Relaxed structures: FrOsF6

In FrOsF6, every Os atom was replaced by Fe or Ru. Each began in the structure of FrOsF6, and the atoms and the lattice relaxed within its symmetry.

FrOsF6 (R-3), spin-polarized, relaxed in r2SCAN+rVV10 (our DFT code):
{"group": "R-3", "cell": {"a": 7.806, "c": 8.019}, "sites": [["F", "18f", 0.0397, 0.213, 0.6379], ["Fr", "3a", 0, 0, 0], ["Os", "3b", 0, 0, 0.5]]}

FrOsF6 (R-3), spin-polarized, relaxed in SCAN+rVV10 (VASP):
{"group": "R-3", "cell": {"a": 7.764, "c": 7.975}, "sites": [["F", "18f", 0.0388, 0.2143, 0.6393], ["Fr", "3a", 0, 0, 0], ["Os", "3b", 0, 0, 0.5]]}

FrOsF6 (R-3), spin-polarized, relaxed in HISS (our DFT code):
{"group": "R-3", "cell": {"a": 8.211, "c": 8.363}, "sites": [["F", "18f", 0.0833, 0.2115, 0.6314], ["Fr", "3a", 0, 0, 0], ["Os", "3b", 0, 0, 0.5]]}

FrFeF6 (R-3), spin-polarized, relaxed in PBEsol (our DFT code):
{"group": "R-3", "cell": {"a": 7.859, "c": 7.957}, "sites": [["F", "18f", 0.0649, 0.2052, 0.6283], ["Fe", "3b", 0, 0, 0.5], ["Fr", "3a", 0, 0, 0]]}

FrFeF6 (R-3), spin-polarized, relaxed in r2SCAN (our DFT code):
{"group": "R-3", "cell": {"a": 7.766, "c": 7.996}, "sites": [["F", "18f", 0.0439, 0.2016, 0.6272], ["Fe", "3b", 0, 0, 0.5], ["Fr", "3a", 0, 0, 0]]}

FrFeF6 (R-3), spin-polarized, relaxed in LDA (VASP):
{"group": "R-3", "cell": {"a": 7.402, "c": 7.59}, "sites": [["F", "18f", 0.0384, 0.8298, 0.6341], ["Fe", "3b", 0, 0, 0.5], ["Fr", "3a", 0, 0, 0]]}

FrFeF6 (R-3), spin-polarized, relaxed in SCAN+rVV10 (VASP):
{"group": "R-3", "cell": {"a": 7.571, "c": 7.813}, "sites": [["F", "18f", 0.0376, 0.8327, 0.6303], ["Fe", "3b", 0, 0, 0.5], ["Fr", "3a", 0, 0, 0]]}

FrFeF6 (R-3), spin-polarized, relaxed in HISS (our DFT code):
{"group": "R-3", "cell": {"a": 8.021, "c": 8.129}, "sites": [["F", "18f", 0.0876, 0.2023, 0.624], ["Fe", "3b", 0, 0, 0.5], ["Fr", "3a", 0, 0, 0]]}

FrRuF6 (R-3), spin-polarized, relaxed in PBEsol (our DFT code):
{"group": "R-3", "cell": {"a": 8.051, "c": 8.135}, "sites": [["F", "18f", 0.0669, 0.2125, 0.6345], ["Fr", "3a", 0, 0, 0], ["Ru", "3b", 0, 0, 0.5]]}

FrRuF6 (R-3), spin-polarized, relaxed in r2SCAN (our DFT code):
{"group": "R-3", "cell": {"a": 7.935, "c": 8.134}, "sites": [["F", "18f", 0.0461, 0.21, 0.6343], ["Fr", "3a", 0, 0, 0], ["Ru", "3b", 0, 0, 0.5]]}

FrRuF6 (R-3), spin-polarized, relaxed in r2SCAN+rVV10 (our DFT code):
{"group": "R-3", "cell": {"a": 7.778, "c": 7.977}, "sites": [["F", "18f", 0.0394, 0.2117, 0.6368], ["Fr", "3a", 0, 0, 0], ["Ru", "3b", 0, 0, 0.5]]}

FrRuF6 (R-3), spin-polarized, relaxed in HISS (our DFT code):
{"group": "R-3", "cell": {"a": 8.175, "c": 8.324}, "sites": [["F", "18f", 0.0857, 0.2102, 0.6298], ["Fr", "3a", 0, 0, 0], ["Ru", "3b", 0, 0, 0.5]]}

FrFeF6 (R-3), held on the lattice of FrOsF6, spin-polarized, relaxed in HSE06 (our DFT code):
{"group": "R-3", "cell": {"a": 8.194, "c": 8.511}, "sites": [["F", "18f", 0.0756, 0.1982, 0.6192], ["Fe", "3b", 0, 0, 0.5], ["Fr", "3a", 0, 0, 0]]}

FrFeF6 (R-3), held on the lattice of FrOsF6, spin-polarized, relaxed in PBEsol (our DFT code):
{"group": "R-3", "cell": {"a": 8.081, "c": 8.19}, "sites": [["F", "18f", 0.0719, 0.2014, 0.6248], ["Fe", "3b", 0, 0, 0.5], ["Fr", "3a", 0, 0, 0]]}

FrFeF6 (R-3), held on the lattice of FrOsF6, spin-polarized, relaxed in r2SCAN (our DFT code):
{"group": "R-3", "cell": {"a": 7.965, "c": 8.178}, "sites": [["F", "18f", 0.0717, 0.2038, 0.6246], ["Fe", "3b", 0, 0, 0.5], ["Fr", "3a", 0, 0, 0]]}

FrFeF6 (R-3), held on the lattice of FrOsF6, spin-polarized, relaxed in r2SCAN+rVV10 (our DFT code):
{"group": "R-3", "cell": {"a": 7.807, "c": 8.012}, "sites": [["F", "18f", 0.0478, 0.2019, 0.627], ["Fe", "3b", 0, 0, 0.5], ["Fr", "3a", 0, 0, 0]]}

FrFeF6 (R-3), held on the lattice of FrOsF6, spin-polarized, relaxed in SCAN+rVV10 (VASP):
{"group": "R-3", "cell": {"a": 7.768, "c": 7.967}, "sites": [["F", "18f", 0.0464, 0.2029, 0.6282], ["Fe", "3b", 0, 0, 0.5], ["Fr", "3a", 0, 0, 0]]}

FrFeF6 (R-3), held on the lattice of FrOsF6, spin-polarized, relaxed in HISS (our DFT code):
{"group": "R-3", "cell": {"a": 8.152, "c": 8.418}, "sites": [["F", "18f", 0.0777, 0.1983, 0.6199], ["Fe", "3b", 0, 0, 0.5], ["Fr", "3a", 0, 0, 0]]}
